Relaxed surfaces of GeCo6Mn6Ga3 (R3m)

Miller indices refer to the conventional cell with roughly a = 4.1 Å, c = 39.9 Å. A slab's termination, or an adsorbate's site, needn't be the most stable one. Unless it was free, the lattice is the bulk crystal's, which may come from another functional.

A (11-20) slab (30 Co, 15 Ga, 5 Ge and 30 Mn atoms, net moment 69.5 μB), relaxed in r2SCAN:
80
Lattice="7.0759 0 0 2.3586 13.361 0 0 0 22.4505" pbc="T T F"
Mn 4.685 4.115 6.922
Mn 7.13 7.556 6.923
Ga 2.261 3.246 6.999
Mn 7.07 4.987 7.022
Ga 4.707 6.688 6.951
Co 7.053 2.447 7.144
Co 2.413 5.792 7.077
Mn 2.459 8.457 7.064
Co 4.837 9.153 7.136
Co 2.248 0.795 7.216
Mn 4.625 1.585 7.191
Ga 7.121 10.127 7.182
Co 2.366 10.957 7.169
Mn 4.767 11.671 7.229
Co 7.119 12.513 7.232
Ge 7.038 0.005 7.267
Ga 5.817 3.252 9.128
Mn 1.137 4.153 9.145
Mn 3.535 4.993 9.134
Co 5.888 5.861 9.127
Ga 1.182 6.681 9.109
Mn 3.581 7.535 9.134
Co 5.839 0.809 9.232
Mn 1.118 1.635 9.213
Co 3.445 2.494 9.163
Mn 5.964 8.438 9.161
Co 8.334 9.188 9.168
Ga 3.592 10.125 9.181
Co 5.942 10.888 9.226
Mn 8.28 11.676 9.226
Co 3.532 12.557 9.236
Ge 5.865 13.35 9.213
Co 2.314 0.791 11.225
Mn 4.644 1.641 11.225
Co 6.991 2.521 11.225
Ga 2.296 3.234 11.225
Mn 4.682 4.149 11.225
Mn 7.054 5.028 11.225
Co 2.366 5.854 11.225
Ga 4.745 6.67 11.225
Mn 7.129 7.55 11.225
Mn 2.422 8.448 11.225
Co 4.788 9.183 11.225
Ga 7.145 10.127 11.225
Co 2.409 10.879 11.225
Mn 4.739 11.667 11.225
Co 7.064 12.561 11.225
Ge 9.403 13.359 11.225
Co 5.839 0.809 13.218
Mn 1.118 1.635 13.238
Co 5.942 10.888 13.225
Mn 8.28 11.676 13.224
Co 3.532 12.557 13.214
Ge 5.865 13.35 13.238
Co 3.445 2.494 13.287
Ga 5.817 3.252 13.322
Mn 1.137 4.153 13.306
Mn 3.535 4.993 13.316
Co 5.888 5.861 13.324
Ga 1.182 6.681 13.342
Mn 3.581 7.535 13.317
Mn 5.964 8.438 13.289
Co 8.334 9.188 13.283
Ga 3.592 10.125 13.27
Ge 7.038 0.005 15.183
Co 2.248 0.795 15.235
Mn 4.767 11.671 15.222
Co 7.119 12.513 15.218
Mn 4.625 1.585 15.26
Co 7.053 2.447 15.307
Co 4.837 9.153 15.315
Ga 7.121 10.127 15.268
Co 2.366 10.957 15.282
Mn 7.07 4.987 15.428
Co 2.413 5.792 15.373
Mn 2.459 8.457 15.387
Ga 2.261 3.246 15.452
Mn 4.685 4.115 15.528
Ga 4.707 6.688 15.499
Mn 7.13 7.556 15.527

A (1 0 -1 16) slab (30 Co, 15 Ga, 5 Ge and 30 Mn atoms, net moment 69.2 μB), relaxed in r2SCAN with the first 16 atoms held:
80
Lattice="4.0853 0 0 0 23.1205 0 0 0 22.6637" pbc="T T F"
Mn 0 8.74 11.24
Ga 0 11.638 11.229
Mn 0 2.886 11.344
Co 2.043 4.342 11.328
Ga 0 5.777 11.342
Mn 2.043 7.252 11.3
Co 2.043 10.125 11.324
Co 2.043 13.029 11.305
Mn 0 14.449 11.341
Co 2.043 15.92 11.304
Ge 0 17.336 11.345
Co 2.043 21.668 11.348
Mn 2.043 1.431 11.358
Co 2.043 18.762 11.371
Mn 0 20.202 11.379
Ga 0 23.052 11.435
Mn 2.043 1.401 7.071
Mn 2.043 18.747 7.149
Ga 0 23.012 7.083
Mn 0 2.883 7.166
Co 2.043 4.415 7.216
Ga 0 5.878 7.157
Co 2.043 7.214 7.211
Co 2.043 10.272 7.206
Mn 0 20.217 7.211
Mn 0 8.718 7.276
Ge 0 11.63 7.346
Co 2.043 12.999 7.306
Mn 0 14.497 7.299
Co 2.043 15.925 7.324
Ga 0 17.214 7.269
Co 2.043 21.675 7.298
Ga 2.043 2.848 9.239
Mn 0 4.341 9.238
Mn 2.043 5.851 9.206
Ga 2.043 8.766 9.159
Co 0 1.404 9.281
Co 0 7.245 9.285
Co 0 10.165 9.275
Mn 2.043 11.589 9.309
Co 0 13.066 9.28
Ge 2.043 14.47 9.309
Mn 2.043 17.319 9.324
Co 0 18.755 9.292
Mn 0 21.645 9.294
Mn 2.043 23.114 9.281
Co 0 15.892 9.361
Ga 2.043 20.119 9.375
Mn 2.043 11.653 13.279
Ga 2.043 14.516 13.286
Co 0 15.911 13.333
Co 0 18.775 13.346
Co 0 1.425 13.387
Mn 0 4.324 13.433
Mn 2.043 5.804 13.41
Co 0 7.246 13.394
Ga 2.043 8.66 13.409
Mn 0 10.167 13.371
Co 0 13 13.401
Mn 2.043 17.325 13.366
Ge 2.043 20.198 13.392
Co 0 21.621 13.393
Mn 2.043 23.058 13.405
Ga 2.043 2.81 13.516
Co 2.043 10.241 15.345
Mn 0 14.549 15.318
Ga 0 17.343 15.337
Co 2.043 1.291 15.435
Co 2.043 4.39 15.432
Co 2.043 15.969 15.394
Co 2.043 18.714 15.374
Mn 0 20.176 15.392
Co 2.043 21.68 15.404
Ge 0 23.062 15.362
Mn 0 2.817 15.512
Mn 0 8.755 15.494
Mn 2.043 13.063 15.508
Ga 0 5.744 15.6
Mn 2.043 7.26 15.584
Ga 0 11.534 15.608

A (0001) slab (6 Co, 3 Ga, 1 Ge and 6 Mn atoms, net moment 10.3 μB), relaxed in r2SCAN with the first 6 atoms held:
16
Lattice="4.0853 0 0 -2.0426 3.5379 0 0 0 26.7888" pbc="T T F"
Co 2.043 1.179 11.34
Ga 0 0 12.292
Co 0 2.359 13.034
Mn 2.043 1.179 13.825
Co 0 0 14.706
Ge 0 2.359 15.49
Mn 0 0 7.064
Co 0 2.359 8.164
Ga 2.043 1.179 8.533
Mn 0 0 9.635
Mn 0 2.359 10.664
Co 2.043 1.179 16.265
Mn 0 0 17.124
Co 0 2.359 18.038
Ga 2.043 1.179 18.664
Mn 0 0 19.618

A (01-12) slab (18 Co, 9 Ga, 3 Ge and 18 Mn atoms, net moment 41 μB), relaxed in r2SCAN with the first 18 atoms held:
48
Lattice="4.0853 0 0 0 13.5676 0 0 0 24.6884" pbc="T T F"
Ga 0 2.344 10.58
Ga 2.043 9.376 10.624
Co 0 4.94 11.039
Co 2.043 11.753 11.044
Mn 2.043 0.562 11.463
Mn 0 7.513 11.493
Mn 2.043 3.053 11.903
Co 0 9.902 11.914
Ga 2.043 5.54 12.342
Ge 0 12.321 12.341
Co 0 1.216 12.776
Co 2.043 8.029 12.781
Mn 0 3.688 13.213
Mn 2.043 10.476 13.213
Co 2.043 12.906 13.642
Mn 0 6.208 13.658
Ga 2.043 1.729 14.064
Ga 0 8.761 14.108
Ga 0 9.821 7.292
Co 2.043 5.37 7.592
Co 0 12.166 7.704
Mn 2.043 8.111 7.904
Mn 0 1.049 8.036
Mn 0 3.61 8.235
Co 2.043 10.59 8.371
Ga 0 6.173 8.702
Ge 2.043 12.949 8.865
Co 2.043 1.813 9.231
Co 0 8.575 9.3
Mn 2.043 4.272 9.72
Mn 0 11.059 9.791
Mn 2.043 6.814 10.134
Co 0 13.501 10.198
Co 0 11.154 14.518
Co 2.043 4.285 14.574
Mn 0 0.007 14.917
Mn 2.043 6.797 15.05
Mn 0 2.54 15.407
Co 2.043 9.296 15.387
Ge 2.043 11.741 15.817
Ga 0 5.05 15.98
Co 0 7.487 16.176
Co 2.043 0.606 16.31
Mn 0 9.865 16.638
Mn 2.043 3.135 16.856
Co 0 12.425 16.988
Ga 0 1.173 17.506
Mn 2.043 7.94 17.535

A (11-23) slab (36 Co, 18 Ga, 6 Ge and 36 Mn atoms, net moment 82.8 μB), relaxed in r2SCAN with the first 36 atoms held:
96
Lattice="7.0759 0 0 -1.1793 13.5163 0 0 0 26.2658" pbc="T T F"
Mn 4.717 2.859 10.92
Mn 0 3.702 11.049
Co 2.359 4.547 11.178
Ga 4.717 5.355 11.302
Mn 0 6.232 11.436
Mn 2.359 7.13 11.573
Co 4.717 7.853 11.684
Ga 0 8.794 11.828
Co 2.359 9.528 11.94
Mn 4.717 10.31 12.059
Co 0 11.18 12.192
Ge 2.359 11.956 12.311
Co 4.717 12.75 12.432
Mn 1.179 0.05 12.557
Co 3.538 0.912 12.689
Ga 5.897 1.633 12.799
Mn 1.179 2.551 12.94
Mn 3.538 3.393 13.068
Co 5.897 4.238 13.198
Ga 1.179 5.047 13.321
Mn 3.538 5.923 13.455
Mn 5.897 6.821 13.592
Co 1.179 7.545 13.703
Ga 3.538 8.485 13.847
Co 5.897 9.219 13.959
Mn 1.179 10.001 14.079
Co 3.538 10.872 14.212
Ge 5.897 11.647 14.33
Co 1.179 12.441 14.452
Mn 3.538 13.257 14.576
Co 0 0.603 14.708
Ga 2.359 1.324 14.818
Mn 4.717 2.242 14.959
Mn 0 3.084 15.087
Co 2.359 3.93 15.217
Ga 4.717 4.738 15.34
Ga 4.552 5.908 7.099
Co 2.266 5.294 7.252
Mn -0.114 6.747 7.279
Mn 2.336 7.798 7.477
Co 4.736 8.379 7.63
Ga -0.021 9.339 7.812
Co 2.301 10.223 7.928
Mn 4.735 10.893 8.079
Co 0.036 11.72 8.216
Ge 2.332 12.574 8.395
Co 4.638 13.37 8.453
Mn 1.116 0.624 8.555
Co 3.556 1.479 8.641
Mn 1.21 3.177 8.634
Ga 5.853 2.311 8.665
Mn 3.573 4.005 8.957
Co 5.907 4.839 9.035
Ga 1.136 5.665 9.315
Mn 3.52 6.542 9.394
Mn 5.891 7.406 9.549
Co 1.189 8.161 9.666
Ga 3.537 9.092 9.797
Co 5.902 9.822 9.946
Mn 1.177 10.608 10.076
Co 3.532 11.476 10.213
Ge 5.883 12.256 10.312
Co 1.157 13.071 10.455
Mn 4.703 0.369 10.562
Co -0.032 1.224 10.659
Ga 2.321 1.991 10.73
Mn 0.017 5.608 15.505
Mn 2.401 6.499 15.626
Co 4.769 7.232 15.751
Ga 0.031 8.175 15.877
Co 2.396 8.923 15.949
Mn 4.745 9.704 16.069
Co 0.012 10.576 16.192
Ge 2.366 11.352 16.33
Co 4.711 12.159 16.437
Mn -0.001 12.98 16.568
Co 3.522 0.31 16.713
Ga 5.885 1.02 16.832
Mn 1.166 1.93 16.962
Mn 3.495 2.778 17.211
Co 5.926 3.589 17.306
Ga 1.149 4.451 17.485
Mn 3.598 5.278 17.666
Mn 5.983 6.217 17.729
Co 1.302 6.912 17.752
Ga 3.588 7.887 17.868
Co 5.917 8.71 18.002
Mn 1.256 9.406 18.049
Co 3.613 10.266 18.169
Ge 5.91 11.119 18.284
Co 1.139 11.853 18.415
Mn 3.53 12.693 18.594
Co 0.107 0.043 18.743
Ga 2.454 0.721 18.91
Mn 4.954 1.767 19.141
Mn 0.367 2.526 19.195
